Relaxed surfaces of Sc5Ge3 (P63/mcm)

Miller indices refer to the conventional cell with roughly a = 7.9 Å, c = 5.9 Å. A slab's termination, or an adsorbate's site, needn't be the most stable one. Unless it was free, the lattice is the bulk crystal's, which may come from another functional.

A (10-12) slab with GeSc5 beyond the crystal's formula (Ge22Sc40), relaxed in r2SCAN:
62
Lattice="7.936 0 0 0 14.959 0 0 0 25.1658" pbc="T T F"
Ge 2.569 12.751 7.535
Sc 3.772 0.144 8.007
Sc 6.957 4.418 8.139
Sc 0.131 7.562 8.101
Sc 4.973 11.932 8.118
Ge 4.725 2.88 8.427
Ge 7.103 10.282 8.445
Sc 1.961 10.467 8.73
Sc 1.897 3.04 8.782
Sc 0.16 13.054 8.797
Sc 3.85 5.554 8.883
Sc 6.944 1.482 9.33
Sc 4.985 8.874 9.422
Ge 1.534 0.488 9.617
Ge 2.434 7.917 9.589
Ge 5.597 14.008 9.871
Ge 6.325 6.498 9.959
Sc 3.023 13.108 10.577
Sc 0.944 5.64 10.661
Sc 3.994 1.357 10.767
Sc 7.908 8.822 10.796
Ge 3.1 4.079 11.216
Ge 0.869 11.556 11.217
Sc 5.943 11.565 11.246
Sc 5.964 4.088 11.25
Sc 7.886 14.219 11.633
Sc 4.017 6.735 11.666
Sc 0.96 2.536 11.887
Sc 3.008 10.008 11.866
Ge 6.367 1.605 12.303
Ge 5.53 9.096 12.338
Ge 2.406 0.218 12.827
Ge 1.569 7.708 12.863
Sc 6.976 6.777 13.279
Sc 4.928 14.265 13.3
Sc 3.919 2.579 13.5
Sc 0.05 10.054 13.532
Sc 1.972 5.225 13.916
Sc 1.993 12.707 13.92
Ge 7.067 12.716 13.949
Ge 4.836 5.235 13.95
Sc 0.028 0.492 14.369
Sc 3.942 7.956 14.399
Sc 6.992 3.674 14.505
Sc 4.913 11.164 14.589
Ge 1.611 2.815 15.207
Ge 2.339 10.265 15.294
Ge 6.402 8.825 15.549
Ge 5.502 1.397 15.577
Sc 2.951 0.44 15.743
Sc 0.992 7.832 15.836
Sc 4.086 3.76 16.283
Sc 6.039 6.274 16.384
Sc 7.776 11.218 16.369
Sc 5.975 13.806 16.436
Ge 3.211 6.434 16.739
Ge 0.833 13.991 16.721
Sc 0.979 4.896 17.027
Sc 2.963 12.341 17.048
Sc 7.805 1.752 17.065
Sc 4.164 9.17 17.159
Ge 5.367 11.522 17.631

A (10-12) slab with Ge2Sc10 beyond the crystal's formula (Ge26Sc50), relaxed in r2SCAN:
76
Lattice="7.936 0 0 0 14.959 0 0 0 27.054" pbc="T T F"
Sc 3.793 0.09 7.675
Sc 6.956 4.379 7.728
Sc 0.175 7.569 7.675
Sc 4.948 11.859 7.728
Ge 4.715 2.829 7.989
Ge 7.189 10.308 7.989
Sc 1.894 2.994 8.365
Sc 2.074 10.474 8.365
Sc 3.826 5.521 8.466
Sc 0.142 13.001 8.466
Sc 6.947 1.45 8.911
Sc 4.957 8.929 8.911
Ge 1.535 0.426 9.19
Ge 2.433 7.906 9.19
Ge 6.307 6.503 9.468
Ge 5.597 13.983 9.468
Sc 0.929 5.642 10.246
Sc 3.039 13.122 10.246
Sc 4.004 1.336 10.359
Sc 7.9 8.816 10.359
Ge 3.09 4.079 10.804
Sc 5.961 4.094 10.837
Ge 0.878 11.558 10.804
Sc 5.943 11.573 10.837
Sc 4.031 6.741 11.238
Sc 7.873 14.221 11.238
Sc 0.95 2.54 11.505
Sc 3.018 10.019 11.505
Ge 6.367 1.608 11.903
Ge 5.537 9.087 11.903
Ge 2.414 0.221 12.434
Ge 1.554 7.7 12.434
Sc 6.969 6.794 12.957
Sc 4.935 14.273 12.957
Sc 3.926 2.564 13.075
Sc 0.042 10.044 13.075
Sc 1.917 5.239 13.527
Ge 4.812 5.239 13.527
Sc 2.051 12.718 13.527
Ge 7.092 12.718 13.527
Sc 0.042 0.434 13.979
Sc 3.926 7.913 13.979
Sc 6.969 3.684 14.097
Sc 4.935 11.164 14.097
Ge 1.554 2.777 14.62
Ge 2.414 10.257 14.62
Ge 5.537 1.391 15.151
Ge 6.367 8.87 15.151
Sc 3.018 0.459 15.549
Sc 0.95 7.938 15.549
Sc 4.031 3.737 15.816
Sc 7.873 11.216 15.816
Sc 5.961 6.384 16.217
Sc 5.943 13.864 16.217
Ge 3.09 6.399 16.25
Ge 0.878 13.879 16.25
Sc 7.9 1.662 16.695
Sc 4.004 9.142 16.695
Sc 0.929 4.835 16.808
Sc 3.039 12.315 16.808
Ge 6.307 3.975 17.586
Ge 5.597 11.454 17.586
Ge 2.433 2.572 17.864
Ge 1.535 10.051 17.864
Sc 4.957 1.549 18.143
Sc 6.947 9.028 18.143
Sc 3.826 4.956 18.588
Sc 0.142 12.436 18.588
Sc 2.074 0.004 18.689
Sc 1.894 7.484 18.689
Ge 7.189 0.17 19.065
Ge 4.715 7.649 19.065
Sc 6.956 6.099 19.326
Sc 4.948 13.578 19.326
Sc 0.175 2.909 19.379
Sc 3.793 10.388 19.379

A (10-12) slab with GeSc3 beyond the crystal's formula (Ge28Sc48), relaxed in r2SCAN:
76
Lattice="7.936 0 0 0 14.959 0 0 0 27.8773" pbc="T T F"
Ge 5.399 11.614 7.521
Sc 4.166 13.951 8.011
Sc 2.996 10.815 8.119
Sc 0.892 3.348 8.234
Ge 3.15 1.757 8.423
Ge 0.879 9.311 8.604
Sc 6.006 9.271 8.66
Sc 6.006 1.864 8.823
Sc 7.793 11.945 8.78
Sc 4.125 4.371 8.941
Sc 0.977 0.35 9.355
Sc 2.952 7.747 9.416
Ge 5.462 6.748 9.601
Ge 6.395 14.286 9.638
Ge 2.351 12.885 9.885
Ge 1.66 5.323 10.008
Sc 6.977 4.475 10.641
Sc 0.012 7.6 10.627
Sc 4.92 11.937 10.56
Sc 3.941 0.211 10.775
Sc 1.999 10.416 11.232
Ge 7.081 10.388 11.171
Sc 1.968 2.924 11.3
Ge 4.84 2.92 11.272
Sc 0.031 13.064 11.641
Sc 3.952 5.585 11.715
Sc 4.928 8.852 11.875
Sc 6.986 1.39 11.956
Ge 1.569 0.436 12.312
Ge 2.4 7.93 12.311
Ge 6.387 6.548 12.85
Ge 5.519 14.023 12.838
Sc 0.979 5.627 13.335
Sc 3.001 13.094 13.32
Sc 7.9 8.858 13.438
Sc 4.002 1.397 13.506
Ge 0.836 11.55 13.9
Sc 5.86 11.542 13.904
Ge 3.132 4.079 13.977
Sc 6.044 4.087 13.974
Sc 4.004 6.771 14.439
Sc 7.902 14.232 14.371
Sc 2.989 10.002 14.542
Sc 0.967 2.535 14.557
Ge 6.385 1.606 15.04
Ge 5.517 9.081 15.027
Ge 2.399 0.234 15.566
Ge 1.568 7.699 15.567
Sc 4.918 14.239 15.921
Sc 6.976 6.777 16.002
Sc 3.937 2.565 16.236
Sc 0.016 10.044 16.162
Sc 1.969 5.213 16.645
Sc 2 12.705 16.577
Ge 7.064 12.709 16.606
Ge 4.823 5.241 16.706
Sc 0.027 0.459 17.103
Sc 4.927 11.154 17.237
Sc 6.984 3.692 17.317
Sc 3.956 8.029 17.25
Ge 2.308 10.306 17.869
Ge 1.617 2.744 17.992
Ge 5.509 1.343 18.239
Ge 6.442 8.881 18.276
Sc 2.991 0.32 18.522
Sc 1.016 7.882 18.461
Sc 7.779 11.258 18.937
Sc 4.111 3.684 19.097
Sc 5.898 13.765 19.055
Sc 5.898 6.358 19.217
Ge 3.089 6.318 19.273
Ge 0.818 13.872 19.454
Sc 3.076 12.281 19.643
Sc 0.972 4.814 19.758
Sc 7.738 1.678 19.866
Ge 6.505 4.015 20.356

A (10-12) slab with GeSc beyond the crystal's formula (Ge28Sc46), relaxed in r2SCAN:
74
Lattice="7.936 0 0 0 14.959 0 0 0 27.8773" pbc="T T F"
Ge 2.531 12.751 7.525
Sc 3.736 0.163 8.003
Sc 4.937 11.959 8.123
Ge 4.652 2.791 8.437
Ge 7.068 10.475 8.612
Sc 1.946 10.406 8.653
Sc 0.136 13.102 8.77
Sc 1.943 3.067 8.855
Sc 4.104 5.469 8.956
Sc 6.868 1.524 9.391
Sc 5.015 8.884 9.43
Ge 2.51 7.815 9.516
Ge 1.48 0.532 9.605
Ge 5.566 14.034 9.889
Ge 6.336 6.549 10.172
Sc 2.999 13.094 10.541
Sc 0.044 8.758 10.621
Sc 0.966 5.648 10.662
Sc 3.952 1.353 10.785
Sc 6.015 4.09 11.247
Ge 0.853 11.545 11.171
Sc 5.929 11.569 11.238
Ge 3.12 4.078 11.254
Sc 7.907 14.23 11.632
Sc 3.959 6.723 11.731
Sc 0.954 2.566 11.933
Sc 3.015 10.019 11.894
Ge 6.359 1.604 12.294
Ge 5.537 9.074 12.302
Ge 2.404 0.239 12.856
Ge 1.554 7.716 12.875
Sc 6.957 6.772 13.291
Sc 4.93 14.259 13.307
Sc 0.01 10.018 13.434
Sc 3.965 2.563 13.512
Sc 2.074 12.707 13.895
Ge 7.098 12.717 13.887
Ge 4.806 5.24 13.99
Sc 1.894 5.251 13.982
Sc 0.003 0.436 14.365
Sc 3.958 7.939 14.443
Sc 6.974 3.698 14.57
Sc 4.947 11.186 14.586
Ge 1.564 2.76 15.021
Ge 2.414 10.241 15.002
Ge 5.545 1.394 15.584
Ge 6.367 8.884 15.575
Sc 3.014 0.432 15.944
Sc 0.953 7.938 15.983
Sc 0.009 11.234 16.146
Sc 3.997 3.727 16.246
Sc 5.975 6.388 16.639
Ge 0.848 13.879 16.623
Sc 5.889 13.867 16.631
Ge 3.115 6.412 16.706
Sc 0.016 1.646 17.092
Sc 3.002 12.309 17.216
Sc 0.969 4.864 17.336
Sc 3.924 9.2 17.256
Ge 5.568 11.408 17.705
Ge 6.338 3.924 17.988
Ge 2.488 2.466 18.272
Sc 6.889 9.074 18.448
Ge 1.458 10.143 18.361
Sc 5.036 1.475 18.486
Sc 7.8 12.488 18.921
Sc 2.025 14.891 19.022
Sc 3.832 4.856 19.107
Sc 2.022 7.552 19.225
Ge 4.836 7.483 19.265
Ge 7.252 0.207 19.44
Sc 6.967 5.999 19.754
Sc 0.232 2.836 19.875
Ge 1.437 5.207 20.352

A (10-12) slab with Ge2Sc8 beyond the crystal's formula (Ge26Sc48), relaxed in r2SCAN:
74
Lattice="7.936 0 0 0 14.959 0 0 0 27.054" pbc="T T F"
Sc 0.131 7.633 7.681
Sc 7.024 4.472 7.753
Sc 4.847 11.963 7.817
Ge 7.113 10.366 7.992
Ge 4.811 3.042 8.154
Sc 1.977 2.957 8.335
Sc 3.838 5.61 8.448
Sc 2.02 10.471 8.397
Sc 0.154 12.994 8.519
Sc 6.95 1.482 8.931
Sc 4.933 8.963 8.93
Ge 1.511 0.425 9.187
Ge 2.415 7.919 9.2
Ge 6.321 6.552 9.525
Ge 5.633 13.975 9.558
Sc 3.997 1.293 10.207
Sc 0.948 5.643 10.238
Sc 3.009 13.119 10.214
Sc 7.898 8.846 10.371
Ge 3.115 4.069 10.776
Sc 5.971 4.112 10.842
Ge 0.872 11.56 10.85
Sc 5.931 11.57 10.873
Sc 4.009 6.743 11.249
Sc 7.911 14.233 11.28
Sc 0.956 2.54 11.483
Sc 3.015 10.027 11.529
Ge 6.364 1.613 11.887
Ge 5.532 9.084 11.904
Ge 2.416 0.234 12.422
Ge 1.551 7.698 12.435
Sc 6.965 6.783 12.923
Sc 4.94 14.272 12.913
Sc 3.936 2.54 13.035
Sc 0.036 10.039 13.09
Sc 1.905 5.229 13.522
Ge 4.809 5.23 13.514
Sc 2.063 12.729 13.532
Ge 7.095 12.727 13.54
Sc 0.032 0.459 14.019
Sc 3.932 7.918 13.964
Sc 6.964 3.686 14.141
Sc 4.939 11.174 14.131
Ge 1.552 2.765 14.632
Ge 2.417 10.259 14.619
Ge 6.372 8.874 15.15
Ge 5.54 1.385 15.167
Sc 0.953 7.93 15.525
Sc 3.012 0.459 15.571
Sc 3.993 3.724 15.774
Sc 7.895 11.214 15.805
Ge 3.096 6.398 16.204
Sc 5.973 6.388 16.181
Sc 5.933 13.845 16.212
Ge 0.853 13.888 16.278
Sc 4.006 9.112 16.683
Sc 7.908 1.705 16.847
Sc 0.959 4.839 16.84
Sc 3.02 12.314 16.816
Ge 6.271 3.982 17.496
Ge 5.583 11.405 17.529
Ge 2.457 2.574 17.867
Ge 1.553 10.039 17.854
Sc 4.954 1.516 18.123
Sc 6.971 8.994 18.124
Sc 3.814 4.963 18.535
Sc 0.13 12.347 18.606
Sc 1.991 0.041 18.719
Sc 1.948 7.487 18.657
Ge 7.093 14.915 18.9
Ge 4.791 7.592 19.062
Sc 7.057 5.995 19.237
Sc 4.88 13.486 19.301
Sc 3.837 10.325 19.373

A (10-12) slab with Ge2Sc2 beyond the crystal's formula (Ge26Sc42), relaxed in r2SCAN:
68
Lattice="7.936 0 0 0 14.959 0 0 0 27.1497" pbc="T T F"
Sc 7.005 13.998 7.763
Ge 1.49 13.143 8.029
Ge 6.492 4.176 8.522
Ge 5.446 11.779 8.542
Sc 2.903 10.934 8.923
Sc 3.869 14.058 8.896
Sc 7.756 6.473 8.983
Sc 0.917 3.202 9.073
Ge 0.836 9.114 9.444
Ge 3.156 1.767 9.543
Sc 5.965 1.805 9.654
Sc 5.931 9.374 9.716
Sc 4.106 4.425 9.783
Sc 7.897 11.809 9.851
Sc 0.969 0.18 10.189
Sc 2.959 7.759 10.4
Ge 5.496 6.817 10.588
Ge 6.353 14.209 10.581
Ge 1.612 5.335 10.851
Ge 2.378 12.863 11.11
Sc 6.975 4.452 11.552
Sc 4.908 11.958 11.564
Sc 3.95 0.184 11.784
Sc 0.016 7.665 11.767
Sc 1.951 2.9 12.214
Ge 4.82 2.906 12.197
Sc 2.011 10.404 12.229
Ge 7.066 10.396 12.235
Sc 3.937 5.565 12.643
Sc 0.008 13.074 12.661
Sc 6.981 1.38 12.841
Sc 4.929 8.873 12.909
Ge 1.56 0.439 13.323
Ge 2.402 7.909 13.288
Ge 6.376 6.546 13.827
Ge 5.534 14.036 13.862
Sc 3.007 13.072 14.241
Sc 0.955 5.606 14.309
Sc 3.999 1.42 14.506
Sc 7.928 8.871 14.489
Sc 5.985 4.085 14.936
Ge 0.87 11.549 14.915
Sc 5.925 11.54 14.92
Ge 3.116 4.08 14.953
Sc 3.986 6.801 15.366
Sc 7.92 14.279 15.383
Sc 0.961 2.534 15.598
Sc 3.028 9.987 15.586
Ge 5.558 9.081 16.04
Ge 6.324 1.65 16.299
Ge 2.44 0.168 16.561
Ge 1.583 7.735 16.569
Sc 4.977 14.185 16.75
Sc 6.967 6.805 16.961
Sc 0.039 10.135 17.299
Sc 3.83 2.56 17.367
Sc 2.005 12.57 17.433
Sc 1.971 5.18 17.496
Ge 4.78 5.218 17.606
Ge 7.1 12.83 17.706
Sc 7.019 3.784 18.076
Sc 0.18 0.513 18.167
Sc 5.033 11.01 18.226
Sc 4.067 7.887 18.254
Ge 1.444 2.809 18.627
Ge 2.49 10.166 18.608
Ge 6.446 8.801 19.121
Sc 0.931 7.946 19.387

A (10-12) slab with Ge2Sc8 beyond the crystal's formula (Ge26Sc48), relaxed in r2SCAN:
74
Lattice="7.936 0 0 0 14.959 0 0 0 27.054" pbc="T T F"
Sc 3.775 0.119 7.671
Sc 0.108 7.568 7.717
Sc 4.943 11.853 7.731
Ge 4.631 2.748 7.998
Ge 7.191 10.303 7.994
Sc 1.898 3.068 8.413
Sc 2.087 10.47 8.371
Sc 3.947 5.437 8.479
Sc 0.13 13.007 8.466
Sc 6.863 1.468 8.947
Sc 4.955 8.946 8.949
Ge 2.437 7.855 9.108
Ge 1.477 0.474 9.165
Ge 5.573 13.984 9.485
Ge 6.334 6.56 9.555
Sc 0.959 5.63 10.23
Sc 3.017 13.135 10.229
Sc 3.965 1.33 10.376
Sc 0.021 8.84 10.37
Ge 3.111 4.071 10.825
Sc 6.007 4.078 10.76
Ge 0.872 11.564 10.808
Sc 5.93 11.584 10.857
Sc 4.002 6.739 11.237
Sc 7.868 14.219 11.237
Sc 0.948 2.54 11.499
Sc 3.022 10.041 11.533
Ge 6.356 1.609 11.883
Ge 5.538 9.081 11.882
Ge 2.405 0.224 12.448
Ge 1.562 7.709 12.454
Sc 6.97 6.778 12.901
Sc 4.928 14.266 12.952
Sc 3.949 2.563 13.08
Sc 0.008 10.044 13.082
Sc 1.92 5.241 13.525
Ge 4.817 5.235 13.517
Sc 2.048 12.717 13.529
Ge 7.087 12.722 13.537
Sc 0.019 0.435 13.974
Sc 3.96 7.913 13.972
Sc 6.976 3.692 14.102
Sc 4.934 11.18 14.153
Ge 1.563 2.774 14.606
Ge 2.406 10.248 14.6
Ge 5.548 1.389 15.171
Ge 6.366 8.876 15.172
Sc 0.946 7.917 15.521
Sc 3.02 0.459 15.555
Sc 4.036 3.738 15.817
Sc 7.902 11.219 15.817
Ge 3.096 6.393 16.246
Sc 5.974 6.373 16.197
Ge 0.857 13.887 16.229
Sc 5.897 13.879 16.294
Sc 0.003 1.669 16.678
Sc 3.947 9.117 16.684
Sc 0.951 4.822 16.825
Sc 3.009 12.328 16.824
Ge 5.57 11.397 17.499
Ge 6.331 3.974 17.569
Ge 2.491 2.524 17.889
Ge 1.531 10.103 17.946
Sc 5.041 1.53 18.107
Sc 6.949 9.012 18.105
Sc 3.838 4.95 18.588
Sc 0.021 12.52 18.575
Sc 2.07 14.89 18.641
Sc 1.881 7.487 18.683
Ge 7.273 0.25 19.056
Ge 4.713 7.654 19.06
Sc 6.961 6.104 19.323
Sc 3.86 10.389 19.337
Sc 0.193 2.88 19.383

A (10-12) slab with Ge2 beyond the crystal's formula (Ge26Sc40), relaxed in r2SCAN:
66
Lattice="7.936 0 0 0 14.959 0 0 0 26.3264" pbc="T T F"
Ge 6.214 14.367 8.017
Ge 1.389 5.32 8.11
Ge 2.582 12.706 8.137
Sc 3.71 0.177 8.454
Sc 5.061 11.968 8.514
Sc 0.166 7.639 8.612
Sc 6.916 4.506 8.676
Ge 4.758 2.926 9.076
Ge 7.123 10.263 9.099
Sc 1.968 3.048 9.332
Sc 0.2 13.069 9.287
Sc 3.797 5.62 9.375
Sc 1.989 10.474 9.355
Sc 6.912 1.382 9.812
Sc 4.978 8.916 10.026
Ge 1.548 0.511 10.208
Ge 2.437 7.958 10.233
Ge 6.307 6.518 10.504
Ge 5.552 13.979 10.535
Sc 3.008 13.072 11.094
Sc 0.938 5.626 11.177
Sc 4 1.373 11.331
Sc 7.917 8.811 11.409
Ge 3.102 4.091 11.796
Sc 5.964 4.073 11.801
Ge 0.865 11.548 11.834
Sc 5.949 11.53 11.802
Sc 7.919 14.231 12.203
Sc 3.997 6.732 12.261
Sc 0.957 2.543 12.434
Sc 3.006 10.019 12.503
Ge 6.37 1.603 12.869
Ge 5.526 9.078 12.93
Ge 2.41 0.236 13.397
Ge 1.566 7.711 13.458
Sc 4.93 14.254 13.824
Sc 6.979 6.771 13.893
Sc 3.939 2.582 14.065
Sc 0.017 10.042 14.123
Sc 1.972 5.241 14.525
Ge 4.834 5.223 14.53
Sc 1.987 12.743 14.524
Ge 7.071 12.724 14.492
Sc 0.019 0.503 14.918
Sc 3.936 7.941 14.996
Sc 6.998 3.687 15.149
Sc 4.928 11.201 15.233
Ge 1.629 2.796 15.823
Ge 2.384 10.294 15.792
Ge 5.499 1.355 16.094
Ge 6.388 8.803 16.119
Sc 2.958 0.397 16.3
Sc 1.024 7.931 16.514
Sc 4.139 3.694 16.951
Sc 5.968 6.266 16.994
Sc 7.736 11.204 17.04
Sc 5.947 13.798 16.972
Ge 0.813 14.01 17.227
Ge 3.178 6.388 17.251
Sc 7.77 1.675 17.714
Sc 1.02 4.808 17.651
Sc 2.875 12.305 17.813
Sc 4.226 9.137 17.872
Ge 6.547 3.994 18.216
Ge 5.354 11.567 18.189
Ge 1.722 9.906 18.31
